Relaxed structures from a DFT study of an adlayer of NH3 on Si-terminated C49-TiSi2(021) (axes a < c < b)

They can include metastable forms and reference structures, such as a clean host or a free molecule. Learned potentials proposed many of the starting structures, and made any amorphous part.

A slab (H3NSi60Ti30), relaxed in rev-vdW-DF2 with the first 50 atoms held:
94
Lattice="11.7086 0 0 -1.6479 11.592 0 0 0 25" pbc="T T F"
Si 1.822 2.099 6
Si 10.859 4.418 6
Si 8.188 6.736 6
Si 5.517 9.055 6
Si 2.845 11.373 6
Si 8.806 2.053 6.371
Si 6.135 4.371 6.371
Si 3.464 6.689 6.371
Si 0.793 9.008 6.371
Si 9.83 11.326 6.371
Ti 7.108 0.096 7.026
Ti 4.437 2.414 7.026
Ti 1.766 4.732 7.026
Ti -0.906 7.051 7.026
Ti 8.132 9.369 7.026
Ti 11.299 2.226 7.299
Ti 8.627 4.544 7.299
Ti 5.956 6.863 7.299
Ti 3.285 9.181 7.299
Ti 0.614 11.499 7.299
Si 9.6 0.269 7.954
Si 6.929 2.587 7.954
Si 4.258 4.906 7.954
Si 1.586 7.224 7.954
Si -1.085 9.543 7.954
Si 4.876 0.222 8.325
Si 2.205 2.541 8.325
Si -0.466 4.859 8.325
Si 8.571 7.177 8.325
Si 5.9 9.496 8.325
Si 0.732 0.844 9.162
Si 9.77 3.162 9.162
Si 7.098 5.481 9.162
Si 4.427 7.799 9.162
Si 1.756 10.117 9.162
Si 7.717 0.797 9.533
Si 5.045 3.115 9.533
Si 2.374 5.434 9.533
Si -0.297 7.752 9.533
Si 8.74 10.07 9.533
Ti 3.347 1.158 10.188
Ti 0.676 3.477 10.188
Ti 9.713 5.795 10.188
Ti 7.042 8.114 10.188
Ti 4.371 10.432 10.188
Ti 10.209 0.97 10.46
Ti 7.538 3.289 10.46
Ti 4.866 5.607 10.46
Ti 2.195 7.926 10.46
Ti -0.476 10.244 10.46
Si 5.841 1.334 11.123
Si 3.17 3.666 11.128
Si 0.502 5.971 11.135
Si 9.536 8.293 11.135
Si 6.879 10.609 11.128
Si 1.131 1.319 11.505
Si 10.191 3.647 11.514
Si 7.519 5.966 11.514
Si 4.841 8.261 11.505
Si 2.136 10.555 11.481
Si 8.727 1.95 12.312
Si 6.045 4.278 12.312
Si 3.37 6.565 12.324
Si 0.686 8.885 12.338
Si 9.72 11.216 12.324
Si 3.909 1.873 12.818
Si 1.253 4.14 12.821
Si 10.297 6.468 12.804
Si 7.617 8.779 12.822
Si 4.998 11.089 12.817
Ti 11.245 2.173 13.342
Ti 8.59 4.501 13.338
Ti 5.911 6.802 13.341
Ti 3.246 9.1 13.313
Ti 0.539 11.45 13.314
Ti 6.483 2.075 13.502
Ti 3.793 4.358 13.617
Ti 1.121 6.682 13.61
Ti 10.153 9.005 13.61
Ti 7.475 11.324 13.617
Si 3.032 11.586 14.124
Si 2.103 2.434 14.377
Si -0.551 4.776 14.363
Si 8.501 7.082 14.363
Si 5.807 9.38 14.376
Si 8.867 2.159 14.63
Si 6.232 4.447 14.63
Si 3.55 6.783 14.641
Si 9.911 11.424 14.641
Si 0.888 9.117 14.655
N 5.003 0.361 16.039
H 6.006 0.252 16.259
H 4.712 1.324 16.27
H 2.815 11.295 16.619

A slab (H3NSi60Ti30), relaxed in rev-vdW-DF2 with the first 50 atoms held:
94
Lattice="11.7086 0 0 -1.6479 11.592 0 0 0 25" pbc="T T F"
Si 1.822 2.099 6
Si 10.859 4.418 6
Si 8.188 6.736 6
Si 5.517 9.055 6
Si 2.845 11.373 6
Si 8.806 2.053 6.371
Si 6.135 4.371 6.371
Si 3.464 6.689 6.371
Si 0.793 9.008 6.371
Si 9.83 11.326 6.371
Ti 7.108 0.096 7.026
Ti 4.437 2.414 7.026
Ti 1.766 4.732 7.026
Ti -0.906 7.051 7.026
Ti 8.132 9.369 7.026
Ti 11.299 2.226 7.299
Ti 8.627 4.544 7.299
Ti 5.956 6.863 7.299
Ti 3.285 9.181 7.299
Ti 0.614 11.499 7.299
Si 9.6 0.269 7.954
Si 6.929 2.587 7.954
Si 4.258 4.906 7.954
Si 1.586 7.224 7.954
Si -1.085 9.543 7.954
Si 4.876 0.222 8.325
Si 2.205 2.541 8.325
Si -0.466 4.859 8.325
Si 8.571 7.177 8.325
Si 5.9 9.496 8.325
Si 0.732 0.844 9.162
Si 9.77 3.162 9.162
Si 7.098 5.481 9.162
Si 4.427 7.799 9.162
Si 1.756 10.117 9.162
Si 7.717 0.797 9.533
Si 5.045 3.115 9.533
Si 2.374 5.434 9.533
Si -0.297 7.752 9.533
Si 8.74 10.07 9.533
Ti 3.347 1.158 10.188
Ti 0.676 3.477 10.188
Ti 9.713 5.795 10.188
Ti 7.042 8.114 10.188
Ti 4.371 10.432 10.188
Ti 10.209 0.97 10.46
Ti 7.538 3.289 10.46
Ti 4.866 5.607 10.46
Ti 2.195 7.926 10.46
Ti -0.476 10.244 10.46
Si 5.844 1.339 11.135
Si 0.503 5.974 11.135
Si 9.536 8.292 11.135
Si 6.867 10.608 11.134
Si 3.176 3.66 11.172
Si 1.139 1.312 11.508
Si 10.186 3.64 11.5
Si 7.5 5.951 11.51
Si 4.836 8.263 11.51
Si 2.17 10.597 11.5
Si 8.713 1.945 12.319
Si 6.013 4.26 12.337
Si 3.371 6.552 12.337
Si 0.7 8.901 12.319
Si 9.727 11.208 12.318
Si 3.938 1.824 12.832
Si 1.252 4.156 12.832
Si 10.295 6.466 12.811
Si 7.616 8.777 12.813
Si 4.952 11.103 12.811
Ti 11.23 2.169 13.315
Ti 8.602 4.489 13.309
Ti 5.906 6.805 13.347
Ti 3.233 9.148 13.308
Ti 0.567 11.424 13.315
Ti 6.473 2.052 13.615
Ti 1.121 6.698 13.615
Ti 10.156 9.001 13.611
Ti 7.482 11.321 13.611
Ti 3.779 4.354 13.805
Si 2.006 2.312 14.247
Si 4.807 0.123 14.374
Si -0.555 4.777 14.374
Si 8.491 7.078 14.366
Si 5.812 9.403 14.366
Si 8.893 2.149 14.635
Si 6.314 4.489 14.63
Si 3.556 6.883 14.63
Si 0.876 9.107 14.635
Si 9.905 11.413 14.632
N 3.572 4.115 16.101
H 3.844 3.167 16.383
H 2.595 4.252 16.384
H 4.151 4.78 16.627

A slab (H3NSi60Ti30), relaxed in rev-vdW-DF2 with the first 50 atoms held:
94
Lattice="11.7086 0 0 -1.6479 11.592 0 0 0 25" pbc="T T F"
Si 1.822 2.099 6
Si 10.859 4.418 6
Si 8.188 6.736 6
Si 5.517 9.055 6
Si 2.845 11.373 6
Si 8.806 2.053 6.371
Si 6.135 4.371 6.371
Si 3.464 6.689 6.371
Si 0.793 9.008 6.371
Si 9.83 11.326 6.371
Ti 7.108 0.096 7.026
Ti 4.437 2.414 7.026
Ti 1.766 4.732 7.026
Ti -0.906 7.051 7.026
Ti 8.132 9.369 7.026
Ti 11.299 2.226 7.299
Ti 8.627 4.544 7.299
Ti 5.956 6.863 7.299
Ti 3.285 9.181 7.299
Ti 0.614 11.499 7.299
Si 9.6 0.269 7.954
Si 6.929 2.587 7.954
Si 4.258 4.906 7.954
Si 1.586 7.224 7.954
Si -1.085 9.543 7.954
Si 4.876 0.222 8.325
Si 2.205 2.541 8.325
Si -0.466 4.859 8.325
Si 8.571 7.177 8.325
Si 5.9 9.496 8.325
Si 0.732 0.844 9.162
Si 9.77 3.162 9.162
Si 7.098 5.481 9.162
Si 4.427 7.799 9.162
Si 1.756 10.117 9.162
Si 7.717 0.797 9.533
Si 5.045 3.115 9.533
Si 2.374 5.434 9.533
Si -0.297 7.752 9.533
Si 8.74 10.07 9.533
Ti 3.347 1.158 10.188
Ti 0.676 3.477 10.188
Ti 9.713 5.795 10.188
Ti 7.042 8.114 10.188
Ti 4.371 10.432 10.188
Ti 10.209 0.97 10.46
Ti 7.538 3.289 10.46
Ti 4.866 5.607 10.46
Ti 2.195 7.926 10.46
Ti -0.476 10.244 10.46
Si 5.846 1.339 11.136
Si 3.174 3.657 11.136
Si 0.501 5.973 11.137
Si 9.538 8.292 11.139
Si 6.867 10.611 11.137
Si 1.147 1.323 11.515
Si 10.184 3.64 11.516
Si 7.509 5.954 11.513
Si 4.841 8.277 11.516
Si 2.172 10.595 11.515
Si 8.712 1.946 12.331
Si 6.031 4.251 12.29
Si 3.371 6.581 12.331
Si 0.699 8.901 12.327
Si 9.737 11.219 12.327
Si 3.924 1.823 12.813
Si 1.256 4.144 12.822
Si 10.288 6.456 12.816
Si 7.615 8.776 12.816
Si 4.949 11.1 12.822
Ti 11.253 2.171 13.34
Ti 8.573 4.489 13.323
Ti 5.909 6.801 13.324
Ti 3.237 9.129 13.34
Ti 0.566 11.444 13.333
Ti 6.451 2.077 13.612
Ti 3.82 4.361 13.612
Ti 1.118 6.683 13.613
Ti 10.153 9 13.614
Ti 7.482 11.321 13.613
Si 4.8 0.137 14.368
Si 2.132 2.453 14.368
Si -0.554 4.757 14.365
Si 8.476 7.069 14.36
Si 5.811 9.394 14.365
Si 8.887 2.153 14.647
Si 3.552 6.783 14.647
Si 0.87 9.103 14.642
Si 9.913 11.416 14.642
Si 6.202 4.448 14.682
N 6.612 4.916 16.639
H 7.263 5.714 16.65
H 7.052 4.12 17.117
H 5.754 5.177 17.139

A slab (H3NSi60Ti30), relaxed in rev-vdW-DF2 with the first 50 atoms held:
94
Lattice="11.7086 0 0 -1.6479 11.592 0 0 0 25" pbc="T T F"
Si 1.822 2.099 6
Si 10.859 4.418 6
Si 8.188 6.736 6
Si 5.517 9.055 6
Si 2.845 11.373 6
Si 8.806 2.053 6.371
Si 6.135 4.371 6.371
Si 3.464 6.689 6.371
Si 0.793 9.008 6.371
Si 9.83 11.326 6.371
Ti 7.108 0.096 7.026
Ti 4.437 2.414 7.026
Ti 1.766 4.732 7.026
Ti -0.906 7.051 7.026
Ti 8.132 9.369 7.026
Ti 11.299 2.226 7.299
Ti 8.627 4.544 7.299
Ti 5.956 6.863 7.299
Ti 3.285 9.181 7.299
Ti 0.614 11.499 7.299
Si 9.6 0.269 7.954
Si 6.929 2.587 7.954
Si 4.258 4.906 7.954
Si 1.586 7.224 7.954
Si -1.085 9.543 7.954
Si 4.876 0.222 8.325
Si 2.205 2.541 8.325
Si -0.466 4.859 8.325
Si 8.571 7.177 8.325
Si 5.9 9.496 8.325
Si 0.732 0.844 9.162
Si 9.77 3.162 9.162
Si 7.098 5.481 9.162
Si 4.427 7.799 9.162
Si 1.756 10.117 9.162
Si 7.717 0.797 9.533
Si 5.045 3.115 9.533
Si 2.374 5.434 9.533
Si -0.297 7.752 9.533
Si 8.74 10.07 9.533
Ti 3.347 1.158 10.188
Ti 0.676 3.477 10.188
Ti 9.713 5.795 10.188
Ti 7.042 8.114 10.188
Ti 4.371 10.432 10.188
Ti 10.209 0.97 10.46
Ti 7.538 3.289 10.46
Ti 4.866 5.607 10.46
Ti 2.195 7.926 10.46
Ti -0.476 10.244 10.46
Si 5.844 1.336 11.137
Si 3.172 3.655 11.139
Si 0.501 5.974 11.137
Si 9.54 8.294 11.136
Si 6.869 10.613 11.136
Si 1.143 1.317 11.513
Si 10.184 3.64 11.516
Si 7.514 5.959 11.515
Si 4.842 8.278 11.515
Si 2.17 10.595 11.516
Si 8.714 1.944 12.331
Si 6.042 4.264 12.327
Si 3.371 6.582 12.327
Si 0.698 8.901 12.331
Si 9.726 11.207 12.29
Si 3.922 1.819 12.816
Si 1.249 4.139 12.816
Si 10.291 6.463 12.822
Si 7.618 8.778 12.813
Si 4.95 11.099 12.822
Ti 11.251 2.165 13.323
Ti 8.579 4.492 13.34
Ti 5.908 6.808 13.333
Ti 3.239 9.126 13.34
Ti 0.559 11.444 13.324
Ti 6.461 2.046 13.613
Ti 3.787 4.363 13.614
Ti 1.117 6.684 13.613
Ti 10.146 9.032 13.612
Ti 7.514 11.316 13.612
Si 4.788 0.12 14.365
Si 2.111 2.431 14.36
Si -0.555 4.757 14.365
Si 8.494 7.092 14.368
Si 5.826 9.408 14.368
Si 8.895 2.146 14.647
Si 6.213 4.466 14.642
Si 3.547 6.779 14.642
Si 0.873 9.108 14.647
Si 9.896 11.404 14.682
N 0.24 0.284 16.638
H 0.952 1.03 16.649
H 11.103 0.626 17.11
H -1.045 11.061 17.146

A slab (H15N5Si60Ti30), relaxed in rev-vdW-DF2 with the first 50 atoms held:
110
Lattice="11.7086 0 0 -1.6479 11.592 0 0 0 25" pbc="T T F"
Si 1.822 2.099 6
Si 10.859 4.418 6
Si 8.188 6.736 6
Si 5.517 9.055 6
Si 2.845 11.373 6
Si 8.806 2.053 6.371
Si 6.135 4.371 6.371
Si 3.464 6.689 6.371
Si 0.793 9.008 6.371
Si 9.83 11.326 6.371
Ti 7.108 0.096 7.026
Ti 4.437 2.414 7.026
Ti 1.766 4.732 7.026
Ti -0.906 7.051 7.026
Ti 8.132 9.369 7.026
Ti 11.299 2.226 7.299
Ti 8.627 4.544 7.299
Ti 5.956 6.863 7.299
Ti 3.285 9.181 7.299
Ti 0.614 11.499 7.299
Si 9.6 0.269 7.954
Si 6.929 2.587 7.954
Si 4.258 4.906 7.954
Si 1.586 7.224 7.954
Si -1.085 9.543 7.954
Si 4.876 0.222 8.325
Si 2.205 2.541 8.325
Si -0.466 4.859 8.325
Si 8.571 7.177 8.325
Si 5.9 9.496 8.325
Si 0.732 0.844 9.162
Si 9.77 3.162 9.162
Si 7.098 5.481 9.162
Si 4.427 7.799 9.162
Si 1.756 10.117 9.162
Si 7.717 0.797 9.533
Si 5.045 3.115 9.533
Si 2.374 5.434 9.533
Si -0.297 7.752 9.533
Si 8.74 10.07 9.533
Ti 3.347 1.158 10.188
Ti 0.676 3.477 10.188
Ti 9.713 5.795 10.188
Ti 7.042 8.114 10.188
Ti 4.371 10.432 10.188
Ti 10.209 0.97 10.46
Ti 7.538 3.289 10.46
Ti 4.866 5.607 10.46
Ti 2.195 7.926 10.46
Ti -0.476 10.244 10.46
Si 5.847 1.341 11.128
Si 3.168 3.666 11.131
Si 6.879 10.608 11.131
Si 0.502 5.978 11.176
Si 9.543 8.294 11.176
Si 1.121 1.305 11.481
Si 10.169 3.636 11.492
Si 7.512 5.943 11.492
Si 4.829 8.248 11.481
Si 2.115 10.531 11.473
Si 8.697 1.919 12.262
Si 6.018 4.244 12.262
Si 3.34 6.551 12.335
Si 9.711 11.184 12.335
Si 0.661 8.856 12.382
Si 3.911 1.875 12.834
Si 5.001 11.09 12.833
Si 1.258 4.147 12.854
Si 10.297 6.468 12.87
Si 7.624 8.784 12.854
Ti 11.238 2.178 13.26
Ti 8.56 4.466 13.291
Ti 5.918 6.796 13.26
Ti 3.274 9.091 13.289
Ti 0.527 11.476 13.29
Ti 6.504 2.098 13.549
Ti 3.824 4.36 13.608
Ti 7.474 11.354 13.607
Ti 1.134 6.681 13.763
Ti 10.15 9.018 13.763
Si 3 11.55 14.09
Si 11.043 4.625 14.281
Si 8.367 6.947 14.281
Si 2.101 2.428 14.386
Si 5.803 9.376 14.386
Si 8.877 2.124 14.646
Si 6.197 4.451 14.646
Si 3.682 6.819 14.631
Si 9.927 11.56 14.631
Si 1.012 9.261 14.664
N 4.988 0.327 15.996
N 1.034 6.369 16.068
N 9.855 8.875 16.068
H 5.993 0.193 16.191
H 4.716 1.301 16.207
H 1.435 5.443 16.254
H 8.882 9.145 16.254
H 0.065 6.356 16.405
H 9.974 7.914 16.405
H 10.166 3.362 16.507
H 7.232 5.909 16.502
N 9.637 2.474 16.565
N 6.439 5.248 16.566
H 1.575 7.078 16.58
H -1.227 9.508 16.58
H 2.783 11.269 16.572
H 10.305 1.709 16.733
H 5.581 5.787 16.747
H 8.949 2.506 17.325
H 6.587 4.569 17.32

A slab (H15N5Si60Ti30), relaxed in rev-vdW-DF2 with the first 50 atoms held:
110
Lattice="11.7086 0 0 -1.6479 11.592 0 0 0 25" pbc="T T F"
Si 1.822 2.099 6
Si 10.859 4.418 6
Si 8.188 6.736 6
Si 5.517 9.055 6
Si 2.845 11.373 6
Si 8.806 2.053 6.371
Si 6.135 4.371 6.371
Si 3.464 6.689 6.371
Si 0.793 9.008 6.371
Si 9.83 11.326 6.371
Ti 7.108 0.096 7.026
Ti 4.437 2.414 7.026
Ti 1.766 4.732 7.026
Ti -0.906 7.051 7.026
Ti 8.132 9.369 7.026
Ti 11.299 2.226 7.299
Ti 8.627 4.544 7.299
Ti 5.956 6.863 7.299
Ti 3.285 9.181 7.299
Ti 0.614 11.499 7.299
Si 9.6 0.269 7.954
Si 6.929 2.587 7.954
Si 4.258 4.906 7.954
Si 1.586 7.224 7.954
Si -1.085 9.543 7.954
Si 4.876 0.222 8.325
Si 2.205 2.541 8.325
Si -0.466 4.859 8.325
Si 8.571 7.177 8.325
Si 5.9 9.496 8.325
Si 0.732 0.844 9.162
Si 9.77 3.162 9.162
Si 7.098 5.481 9.162
Si 4.427 7.799 9.162
Si 1.756 10.117 9.162
Si 7.717 0.797 9.533
Si 5.045 3.115 9.533
Si 2.374 5.434 9.533
Si -0.297 7.752 9.533
Si 8.74 10.07 9.533
Ti 3.347 1.158 10.188
Ti 0.676 3.477 10.188
Ti 9.713 5.795 10.188
Ti 7.042 8.114 10.188
Ti 4.371 10.432 10.188
Ti 10.209 0.97 10.46
Ti 7.538 3.289 10.46
Ti 4.866 5.607 10.46
Ti 2.195 7.926 10.46
Ti -0.476 10.244 10.46
Si 9.538 8.285 11.141
Si 6.861 10.626 11.132
Si 5.848 1.342 11.172
Si 3.173 3.664 11.18
Si 0.519 5.975 11.166
Si 1.145 1.318 11.473
Si 10.167 3.611 11.482
Si 7.471 5.904 11.462
Si 4.808 8.257 11.478
Si 2.157 10.582 11.488
Si 9.714 11.201 12.246
Si 8.683 1.917 12.338
Si 3.332 6.548 12.346
Si 0.694 8.871 12.325
Si 6.011 4.221 12.366
Si 7.599 8.831 12.823
Si 3.942 1.847 12.858
Si 1.258 4.16 12.89
Si 10.377 6.45 12.877
Si 4.952 11.108 12.858
Ti 11.273 2.138 13.244
Ti 5.9 6.823 13.25
Ti 0.546 11.464 13.245
Ti 8.597 4.479 13.281
Ti 3.227 9.138 13.289
Ti 10.169 9.058 13.538
Ti 7.53 11.322 13.617
Ti 6.483 2.049 13.768
Ti 3.802 4.383 13.768
Ti 1.139 6.707 13.772
Si 8.375 6.975 14.124
Si 4.663 0.008 14.285
Si 2.021 2.318 14.288
Si 11.034 4.601 14.348
Si 5.777 9.381 14.38
Si 9.051 2.207 14.629
Si 6.357 4.609 14.645
Si 3.683 6.936 14.623
Si 0.873 9.245 14.624
Si 9.917 11.398 14.623
N 8.225 7.435 16.049
N 6.44 1.668 16.075
N 3.647 4.148 16.079
N 0.914 6.549 16.096
H 7.677 8.319 16.078
H 6.888 0.752 16.207
H 3.956 3.203 16.328
H -0.029 6.882 16.322
H 0.974 1.175 16.45
H 2.668 4.215 16.375
H 0.967 5.576 16.416
N 0.348 0.355 16.546
H 5.492 1.588 16.457
H 7.692 6.695 16.532
H 9.13 7.58 16.514
H 6.977 2.369 16.601
H 4.216 4.839 16.587
H 1.598 7.129 16.598
H -0.797 11.19 17.023
H 11.219 0.619 17.077

A slab (H15N5Si60Ti30), relaxed in rev-vdW-DF2 with the first 50 atoms held:
110
Lattice="11.7086 0 0 -1.6479 11.592 0 0 0 25" pbc="T T F"
Si 1.822 2.099 6
Si 10.859 4.418 6
Si 8.188 6.736 6
Si 5.517 9.055 6
Si 2.845 11.373 6
Si 8.806 2.053 6.371
Si 6.135 4.371 6.371
Si 3.464 6.689 6.371
Si 0.793 9.008 6.371
Si 9.83 11.326 6.371
Ti 7.108 0.096 7.026
Ti 4.437 2.414 7.026
Ti 1.766 4.732 7.026
Ti -0.906 7.051 7.026
Ti 8.132 9.369 7.026
Ti 11.299 2.226 7.299
Ti 8.627 4.544 7.299
Ti 5.956 6.863 7.299
Ti 3.285 9.181 7.299
Ti 0.614 11.499 7.299
Si 9.6 0.269 7.954
Si 6.929 2.587 7.954
Si 4.258 4.906 7.954
Si 1.586 7.224 7.954
Si -1.085 9.543 7.954
Si 4.876 0.222 8.325
Si 2.205 2.541 8.325
Si -0.466 4.859 8.325
Si 8.571 7.177 8.325
Si 5.9 9.496 8.325
Si 0.732 0.844 9.162
Si 9.77 3.162 9.162
Si 7.098 5.481 9.162
Si 4.427 7.799 9.162
Si 1.756 10.117 9.162
Si 7.717 0.797 9.533
Si 5.045 3.115 9.533
Si 2.374 5.434 9.533
Si -0.297 7.752 9.533
Si 8.74 10.07 9.533
Ti 3.347 1.158 10.188
Ti 0.676 3.477 10.188
Ti 9.713 5.795 10.188
Ti 7.042 8.114 10.188
Ti 4.371 10.432 10.188
Ti 10.209 0.97 10.46
Ti 7.538 3.289 10.46
Ti 4.866 5.607 10.46
Ti 2.195 7.926 10.46
Ti -0.476 10.244 10.46
Si 3.166 3.651 11.138
Si 0.51 5.985 11.119
Si 9.535 8.288 11.141
Si 5.869 1.333 11.168
Si 6.861 10.635 11.167
Si 1.116 1.272 11.461
Si 10.154 3.603 11.475
Si 7.474 5.924 11.46
Si 4.821 8.276 11.49
Si 2.168 10.572 11.486
Si 6.032 4.23 12.334
Si 3.347 6.583 12.312
Si 0.684 8.864 12.253
Si 8.679 1.904 12.359
Si 9.709 11.201 12.352
Si 4.022 1.828 12.846
Si 1.22 4.193 12.834
Si 10.343 6.438 12.835
Si 7.609 8.876 12.858
Si 4.957 11.107 12.917
Ti 11.265 2.156 13.256
Ti 8.564 4.499 13.253
Ti 5.903 6.833 13.272
Ti 3.213 9.11 13.299
Ti 0.596 11.441 13.262
Ti 3.804 4.403 13.525
Ti 10.207 9.019 13.535
Ti 1.111 6.709 13.623
Ti 6.485 2.07 13.767
Ti 7.509 11.35 13.764
Si 2.039 2.349 14.108
Si 8.399 6.978 14.111
Si 4.662 0.01 14.329
Si 5.71 9.261 14.336
Si -0.639 4.669 14.389
Si 9.068 2.352 14.637
Si 6.213 4.611 14.634
Si 3.572 6.787 14.633
Si 0.853 9.095 14.632
Si -1.625 11.437 14.664
N 1.864 2.81 16.031
N 8.837 6.883 16.043
N 6.318 1.883 16.087
H 1.282 3.673 16.055
H 9.776 6.439 16.092
N 7.352 11.143 16.086
H 5.383 2.211 16.347
H 7.826 10.27 16.337
H 6.387 0.906 16.389
H 6.379 11.054 16.396
H 1.35 2.052 16.507
H 2.759 2.989 16.505
H 8.149 6.27 16.51
H 8.866 7.8 16.505
H 2.017 10.378 16.497
H 9.46 0.331 16.573
H 7.021 2.455 16.574
N 1.318 9.617 16.573
H 1.729 8.82 17.073
H 0.488 9.961 17.069

A slab (H15N5Si60Ti30), relaxed in rev-vdW-DF2 with the first 50 atoms held:
110
Lattice="11.7086 0 0 -1.6479 11.592 0 0 0 25" pbc="T T F"
Si 1.822 2.099 6
Si 10.859 4.418 6
Si 8.188 6.736 6
Si 5.517 9.055 6
Si 2.845 11.373 6
Si 8.806 2.053 6.371
Si 6.135 4.371 6.371
Si 3.464 6.689 6.371
Si 0.793 9.008 6.371
Si 9.83 11.326 6.371
Ti 7.108 0.096 7.026
Ti 4.437 2.414 7.026
Ti 1.766 4.732 7.026
Ti -0.906 7.051 7.026
Ti 8.132 9.369 7.026
Ti 11.299 2.226 7.299
Ti 8.627 4.544 7.299
Ti 5.956 6.863 7.299
Ti 3.285 9.181 7.299
Ti 0.614 11.499 7.299
Si 9.6 0.269 7.954
Si 6.929 2.587 7.954
Si 4.258 4.906 7.954
Si 1.586 7.224 7.954
Si -1.085 9.543 7.954
Si 4.876 0.222 8.325
Si 2.205 2.541 8.325
Si -0.466 4.859 8.325
Si 8.571 7.177 8.325
Si 5.9 9.496 8.325
Si 0.732 0.844 9.162
Si 9.77 3.162 9.162
Si 7.098 5.481 9.162
Si 4.427 7.799 9.162
Si 1.756 10.117 9.162
Si 7.717 0.797 9.533
Si 5.045 3.115 9.533
Si 2.374 5.434 9.533
Si -0.297 7.752 9.533
Si 8.74 10.07 9.533
Ti 3.347 1.158 10.188
Ti 0.676 3.477 10.188
Ti 9.713 5.795 10.188
Ti 7.042 8.114 10.188
Ti 4.371 10.432 10.188
Ti 10.209 0.97 10.46
Ti 7.538 3.289 10.46
Ti 4.866 5.607 10.46
Ti 2.195 7.926 10.46
Ti -0.476 10.244 10.46
Si 5.839 1.342 11.118
Si 3.166 3.669 11.138
Si 9.553 8.288 11.138
Si 6.872 10.607 11.118
Si 0.504 5.977 11.171
Si 1.122 1.322 11.483
Si 10.179 3.634 11.505
Si 7.517 5.934 11.483
Si 4.793 8.209 11.475
Si 2.11 10.538 11.475
Si 8.714 1.945 12.323
Si 6.016 4.234 12.252
Si 9.711 11.189 12.252
Si 3.331 6.538 12.369
Si 0.662 8.855 12.369
Si 3.903 1.868 12.816
Si 7.666 8.764 12.816
Si 4.99 11.146 12.848
Si 1.264 4.15 12.858
Si 10.297 6.472 12.858
Ti 11.253 2.164 13.303
Ti 8.572 4.49 13.304
Ti 5.949 6.752 13.263
Ti 3.221 9.108 13.322
Ti 0.504 11.477 13.263
Ti 6.481 2.08 13.514
Ti 7.513 11.346 13.514
Ti 3.832 4.358 13.631
Ti 10.141 9.044 13.631
Ti 1.125 6.693 13.754
Si 5.697 9.212 14.109
Si 2.975 11.574 14.109
Si -0.655 4.641 14.273
Si 2.092 2.416 14.375
Si 8.464 7.048 14.375
Si 6.236 4.422 14.632
Si 9.866 11.432 14.632
Si 8.889 2.148 14.673
Si 3.709 6.821 14.678
Si 0.889 9.27 14.678
N 4.707 0.619 15.991
H 4.173 1.513 16.005
H 7.272 8.971 16.007
N 6.313 9.378 15.993
N 0.924 6.462 16.055
H 5.668 0.799 16.316
H 1.201 5.511 16.324
H -0.056 6.601 16.324
H 6.36 10.354 16.321
H 0.894 1.197 16.502
H 7.432 5.686 16.5
N 0.143 0.49 16.576
N 6.827 4.851 16.577
H 1.513 7.141 16.554
H 5.694 8.826 16.607
H 2.598 11.524 16.609
H 11 0.949 16.925
H 7.388 4.068 16.936
H 6.035 5.043 17.201
H -1.219 11.325 17.208
